Relaxed point defects in Br4Mg2As2BiSb (R3m)

Each is one defect in a periodic cell, named by the atoms that it adds and removes. Nearby atoms may have rearranged, and its site needn't be the most stable one. Unless it was free, the lattice is the bulk crystal's, which may come from another functional.

Sb in place of one Br atom (As14Bi7Br27Mg14Sb8, charge -1, atomic moments summing to 0.5 μB), relaxed in r2SCAN+rVV10:
70
Lattice="-7.7316 -6.6957 0 1.9329 -10.0436 0 -3.8658 -2.2319 22.566" pbc="T T T"
Br -3.857 -13.396 0.066
Br -5.787 -10.035 0.079
Br -1.925 -10.039 0.073
Br -7.72 -6.693 0.064
Br -3.856 -6.696 0.07
Br 0.011 -6.7 0.063
Br -1.929 -3.346 0.064
Mg -5.79 -12.274 1.559
Mg -1.928 -12.272 1.562
Mg -3.856 -8.922 1.571
Mg 0.01 -8.926 1.563
Mg -5.789 -5.578 1.563
Mg -1.925 -5.58 1.56
Mg 0.007 -2.226 1.562
Br -5.791 -14.502 3.041
Br -3.86 -11.158 3.043
Br 0.008 -11.156 3.042
Br -5.793 -7.805 3.047
Br -1.921 -7.806 3.046
Br -3.856 -4.458 3.041
Br 0.005 -4.46 3.036
As -5.798 -10.041 6.439
As -1.922 -10.042 6.444
As -7.714 -6.687 6.446
As -3.856 -6.68 6.444
As 0.011 -6.686 6.437
As -3.852 -13.382 6.465
As -1.927 -3.331 6.458
Bi -5.817 -12.266 8.028
Bi -1.942 -12.258 8.046
Bi -7.737 -8.915 8.031
Bi -3.882 -8.919 8.012
Bi -0.008 -8.918 8.019
Bi -5.805 -5.575 8.038
Bi -1.937 -5.57 8.024
Br -2.001 -7.792 11.394
Br -5.864 -14.545 11.473
Br -7.774 -11.1 11.52
Br -3.956 -11.122 11.451
Br -0.049 -11.134 11.514
Br -3.877 -4.414 11.453
Br -5.897 -7.817 11.559
Mg -7.798 -13.36 12.916
Mg -3.911 -13.376 12.887
Mg -1.982 -10.024 12.922
Mg -3.938 -6.661 12.925
Mg -5.886 -10.033 13.141
Mg -7.804 -6.72 13.238
Mg -1.9 -3.251 13.214
Br -7.889 -15.5 14.43
Br -5.84 -12.356 14.398
Br -2.09 -12.21 14.414
Br -3.851 -8.896 14.406
Br -2.025 -5.643 14.389
Br -5.756 -5.45 14.421
Sb -7.779 -8.856 15.08
As -9.468 -7.955 17.218
As -7.698 -11.292 17.434
As -3.871 -11.248 17.416
As -5.68 -7.821 17.424
As -5.778 -14.535 17.55
As -1.899 -7.765 17.552
As -3.854 -4.54 17.562
Sb -1.889 -10.127 18.778
Sb -9.601 -10.07 18.88
Sb -5.795 -10.075 18.875
Sb -7.681 -6.808 18.872
Sb -3.859 -13.402 19.005
Sb -7.708 -13.465 19.095
Sb -3.81 -6.73 19.121

Sb in place of one Br atom (As14Bi7Br27Mg14Sb8, charge +1, atomic moments summing to 0.5 μB), relaxed in r2SCAN+rVV10:
70
Lattice="-7.7316 -6.6957 0 1.9329 -10.0436 0 -3.8658 -2.2319 22.566" pbc="T T T"
Br -2 -10.015 0.103
Br -5.841 -10.138 0.182
Br -0.028 -6.776 0.174
Br -7.736 -6.764 0.26
Br -2.08 -3.494 0.306
Br -3.844 -13.547 0.392
Br -3.952 -6.687 0.376
Mg -1.985 -12.133 1.554
Mg -0.035 -9.004 1.639
Mg -0.066 -2.331 1.646
Mg -5.847 -12.362 1.688
Mg -3.954 -8.988 1.678
Mg -1.905 -5.74 1.743
Mg -5.869 -5.692 2.032
Br -0.078 -11.248 3.122
Br -0.031 -4.551 3.15
Br -5.988 -14.551 3.223
Br -3.88 -11.234 3.16
Br -5.917 -8.044 3.226
Br -1.987 -7.951 3.173
Sb -3.994 -4.701 4.155
As -1.808 -10.042 6.134
As -3.752 -13.382 6.156
As -5.892 -9.996 6.174
As -0.045 -6.637 6.23
As -3.853 -6.359 6.226
As -1.808 -3.195 6.331
As -7.699 -6.609 6.355
Bi -3.835 -8.844 7.47
Bi -5.813 -12.226 7.739
Bi -1.928 -12.203 7.827
Bi -0.046 -8.848 7.856
Bi -5.827 -5.422 7.915
Bi -1.868 -5.418 7.888
Bi -7.62 -8.821 7.983
Br -5.776 -14.483 11.303
Br -7.701 -11.137 11.32
Br -3.843 -11.127 11.291
Br -9.631 -7.79 11.306
Br -5.757 -7.781 11.326
Br -1.913 -7.783 11.312
Br -3.83 -4.435 11.316
Mg -7.708 -13.369 12.84
Mg -3.838 -13.362 12.826
Mg -5.768 -10.018 12.84
Mg -1.908 -10.017 12.826
Mg -7.701 -6.671 12.839
Mg -1.903 -3.322 12.845
Mg -3.835 -6.668 12.85
Br -7.706 -15.601 14.287
Br -5.766 -12.253 14.287
Br -1.911 -12.245 14.283
Br -7.704 -8.901 14.294
Br -3.835 -8.908 14.293
Br -1.903 -5.555 14.3
Br -5.774 -5.547 14.291
As -5.798 -7.824 17.649
As -5.794 -14.515 17.657
As -7.729 -11.17 17.664
As -3.861 -11.166 17.683
As -9.666 -7.823 17.664
As -1.933 -7.826 17.657
As -3.86 -4.466 17.662
Sb -7.75 -13.407 19.142
Sb -5.823 -10.042 19.149
Sb -7.745 -6.705 19.137
Sb -3.888 -6.702 19.136
Sb -3.88 -13.406 19.152
Sb -9.677 -10.052 19.153
Sb -1.942 -10.046 19.158

Sb in place of one Bi atom (As14Bi6Br28Mg14Sb8, charge +2), loosely relaxed in r2SCAN+rVV10:
70
Lattice="-7.7316 -6.6957 0 1.9329 -10.0436 0 -3.8658 -2.2319 22.566" pbc="T T T"
Br -3.866 -13.392 0.046
Br -5.798 -10.045 0.045
Br -1.932 -10.044 0.046
Br -7.731 -6.696 0.047
Br -3.866 -6.696 0.046
Br 0 -6.697 0.046
Br -1.933 -3.349 0.046
Mg -5.799 -12.275 1.546
Mg -1.933 -12.275 1.546
Mg -3.865 -8.927 1.545
Mg 0.001 -8.926 1.547
Mg -5.798 -5.579 1.547
Mg -1.933 -5.579 1.545
Mg 0.001 -2.231 1.544
Br -5.798 -14.505 3.028
Br -3.867 -11.158 3.026
Br 0 -11.158 3.025
Br -5.798 -7.81 3.025
Br -1.933 -7.809 3.027
Br -3.864 -4.462 3.027
Br -0.001 -4.463 3.024
As -3.852 -13.355 6.322
As -5.83 -10.009 6.305
As -1.949 -10.016 6.311
As -7.737 -6.703 6.309
As -3.861 -6.658 6.319
As 0.008 -6.684 6.317
As -1.901 -3.306 6.314
Sb -7.728 -8.935 7.818
Bi -5.797 -12.273 7.93
Bi -1.91 -12.281 7.933
Bi -0.002 -8.952 7.927
Bi -3.892 -8.936 7.923
Bi -5.81 -5.587 7.927
Bi -1.921 -5.587 7.931
Br -5.794 -14.504 11.421
Br -7.727 -11.159 11.427
Br -3.859 -11.158 11.423
Br -9.66 -7.807 11.428
Br -5.792 -7.808 11.425
Br -1.928 -7.809 11.421
Br -3.862 -4.461 11.421
Mg -7.727 -13.384 12.942
Mg -3.862 -13.388 12.944
Mg -5.795 -10.039 12.94
Mg -1.924 -10.042 12.943
Mg -7.729 -6.694 12.94
Mg -3.866 -6.695 12.94
Mg -1.927 -3.345 12.942
Br -7.726 -15.615 14.409
Br -5.793 -12.27 14.41
Br -1.929 -12.273 14.409
Br -7.727 -8.923 14.41
Br -3.86 -8.925 14.407
Br -5.796 -5.575 14.408
Br -1.932 -5.576 14.408
As -5.789 -14.507 17.687
As -7.722 -11.161 17.687
As -3.855 -11.16 17.688
As -9.657 -7.811 17.686
As -5.789 -7.812 17.688
As -1.924 -7.811 17.688
As -3.858 -4.466 17.685
Sb -9.676 -10.044 19.147
Sb -5.807 -10.043 19.15
Sb -7.742 -6.696 19.149
Sb -7.74 -13.391 19.152
Sb -3.875 -13.391 19.151
Sb -1.943 -10.043 19.152
Sb -3.875 -6.695 19.152
